Relaxed surfaces of Ag2In2SiS6 (Cc)

Miller indices refer to the conventional cell with roughly a = 12.3 Å, b = 7.3 Å, c = 12.3 Å, beta = 109.4°. A slab's termination, or an adsorbate's site, needn't be the most stable one. Unless it was free, the lattice is the bulk crystal's, which may come from another functional.

A (110) slab (8 Ag, 8 In, 24 S and 4 Si atoms), relaxed in r2SCAN with the first 17 atoms held:
44
Lattice="7.1056 0 0 3.4971 11.7146 0 0 0 26.4313" pbc="T T F"
S 2.473 5.473 11.338
In 8.409 7.67 11.284
S 0.739 1.646 11.783
S 4.121 1.908 11.795
S 6.06 7.709 12.114
S 9.672 9.652 12.091
Ag 1.611 3.802 13.115
Ag 8.142 11.438 13.091
S 6.179 4.484 13.316
Si 6.166 6.528 13.89
Ag 3.996 9.469 14.181
S 6.202 10.739 14.649
S 6.2 1.14 14.86
S 7.971 6.991 14.896
S 4.388 6.935 14.963
S 2.744 3.22 15.312
In 5.235 3.405 15.343
S 2.729 5.47 7.277
Si 2.651 7.273 8.182
S 6.25 0.228 8.47
S 4.345 8.34 8.501
S 2.531 2.143 8.716
S 7.884 7.941 8.779
Ag 7.852 10.498 8.895
S 6.207 4.304 9.117
In 1.556 4.349 9.269
In 3.731 10.331 9.976
In 5.967 2.071 10.114
S 6.081 10.842 10.549
Si 2.464 1.265 10.624
Ag 5.006 5.628 10.878
In 7.328 9.056 16.134
In 2.436 0.95 16.206
S 9.663 9.872 16.526
Si 6.029 0.274 16.786
Ag 1.554 5.209 16.806
S 6.346 4.325 17.306
In 4.941 6.401 17.443
S 4.304 0.809 17.947
S 0.641 0.806 17.976
Ag 4.86 10.196 18.235
S 6.319 8.319 18.257
Ag 3.978 3.273 18.402
S 3.079 5.559 18.717

A (110) slab (8 Ag, 8 In, 24 S and 4 Si atoms), relaxed in r2SCAN with the first 20 atoms held:
44
Lattice="7.1056 0 0 3.4971 11.7146 0 0 0 27.6091" pbc="T T F"
In 3.777 10.219 11.183
In 5.969 2.019 11.33
S 6.146 10.873 11.538
Ag 4.863 6.037 11.735
Si 2.463 1.254 11.822
S 2.473 5.473 12.54
In 8.409 7.67 12.486
S 0.739 1.646 12.986
S 4.121 1.908 12.997
S 6.06 7.709 13.316
S 9.672 9.652 13.293
Ag 1.611 3.802 14.318
Ag 8.142 11.438 14.293
S 6.179 4.484 14.518
Si 6.166 6.528 15.092
Ag 3.996 9.469 15.383
S 6.202 10.739 15.852
S 6.2 1.14 16.062
S 7.971 6.991 16.098
S 4.388 6.935 16.165
S 8.781 9.128 7.463
S 2.376 5.68 8.204
Si 9.236 7.773 8.899
Ag 4.578 5.095 8.976
Ag 7.644 10.355 9.442
S 6.197 0.159 9.803
S 2.536 2.26 9.961
S 3.965 8.038 10.033
S 7.525 7.654 10.212
In 1.649 4.569 10.324
S 6.264 4.312 10.495
S 2.74 3.176 16.491
In 5.21 3.37 16.496
In 7.534 9.224 17.246
Ag 8.163 4.705 17.401
In 2.553 0.915 17.467
S 9.867 9.851 17.717
Si 6.101 0.261 17.986
In 5.642 6.54 18.253
S 6.063 4.221 18.715
S 4.399 0.682 19.141
S 0.707 0.813 19.192
Ag 4.963 10.201 19.425
S 6.564 8.42 19.456

A (11-1) slab (8 Ag, 8 In, 24 S and 4 Si atoms), relaxed in r2SCAN with the first 19 atoms held:
44
Lattice="7.1056 0 0 0.0483 12.2577 0 0 0 24.1133" pbc="T T F"
Si 2.463 5.69 10.139
Si 6.166 11.892 10.342
S 4.121 6.843 10.832
S 2.649 3.732 10.939
S 6.179 9.834 10.864
S 0.817 0.537 10.983
In 0.28 2.988 10.957
S 0.739 6.61 10.952
Ag 1.611 9.143 11.031
S 4.34 0.523 11.068
Ag 4.644 5.596 13.045
S 6.175 3.55 13.069
S 2.744 9.734 13.224
In 5.235 9.91 13.16
In 4.912 1.429 13.359
Ag 1.414 11.897 13.522
S 6.2 7.706 13.87
S 2.563 1.877 14.058
S 6.13 11.81 14.501
S 2.713 1.491 7.089
S 6.196 7.53 7.402
Ag 1.328 3.385 7.731
S 2.516 5.779 7.997
S 6.18 11.945 8.197
In 1.293 7.955 8.291
Ag 5.094 9.564 8.299
In 1.553 12.187 8.405
S 2.639 9.926 8.719
S 6.178 3.615 8.842
Ag 3.933 2.3 9.123
In 5.875 5.997 9.346
S 2.569 5.848 14.426
Ag 0.461 4.303 15.182
In 2.415 8.175 15.241
Si 6.07 7.784 16.016
Si 2.975 1.79 16.239
S 5.046 2.412 16.174
In 3.953 4.689 16.219
Ag 4.382 11.135 16.217
S 0.611 8.878 16.733
S 6.094 5.792 16.778
S 4.318 8.706 16.793
S 2.39 0.025 17.073
S 1.976 3.482 17.146

A (111) slab (12 Ag, 12 In, 36 S and 6 Si atoms), relaxed in r2SCAN with the first 30 atoms held:
66
Lattice="7.1056 0 0 -0.1597 14.1916 0 0 0 29.2675" pbc="T T F"
S 4.314 4.111 11.549
S 0.579 11.199 11.485
S 0.732 4.032 11.585
S 3.962 11.432 11.609
Ag 4.485 8.901 11.836
Ag 0.34 6.655 11.971
Ag 4.863 1.51 12.248
S 2.473 0.654 12.732
S 2.545 7.599 12.941
In 1.304 2.659 13.63
In 3.777 5.521 13.553
Ag 1.451 12.571 13.616
S 6.04 9.418 14.043
S 6.019 13.1 14.091
S 6.146 5.958 14.155
S 6.06 2.337 14.396
S 2.567 4.1 15.213
In 2.361 8.629 15.2
Si 5.96 7.727 15.314
S 2.584 11.1 15.347
Si 6.166 0.505 15.489
In 5.075 11.253 15.455
S 4.236 7.579 16.533
S 4.388 0.411 16.633
S 0.865 0.49 16.597
S 0.513 7.811 16.657
Ag 1.036 5.28 16.885
Ag 3.996 3.034 17.019
Ag 1.255 12.081 17.297
S 5.97 11.225 17.78
S 5.674 4.278 7.375
Ag 0.794 4.777 8.015
S 5.785 11.091 8.036
Ag 5.575 2.296 8.766
S 2.386 13.01 8.945
S 2.591 2.494 9.016
S 2.461 9.535 9.073
In 4.966 5.618 9.242
In 0.045 9.515 9.216
S 2.467 5.936 9.347
In 5.726 12.343 10.105
Si 2.35 11.327 10.223
S 6.267 0.59 10.333
S 5.954 7.61 10.27
In 1.686 0.604 10.389
Si 2.466 4.075 10.416
S 6.202 3.974 18.004
In 0.331 1.895 18.627
S 2.521 9.642 18.73
In 4.704 13.184 18.706
Ag 5.057 9.002 18.809
S 2.644 2.567 19.203
S 2.42 6.047 19.311
S 2.412 12.905 19.577
S 6.357 0.29 20.221
In 1.194 8.158 20.214
In 6.035 5.052 20.289
Si 2.822 10.94 20.443
Si 2.379 4.297 20.496
S 5.985 7.481 20.519
Ag 6.765 11.907 20.809
Ag 4.846 1.972 21.042
S 4.627 10.859 21.408
S 0.694 4.018 21.708
S 4.134 4.197 21.749
S 1.297 10.234 21.768
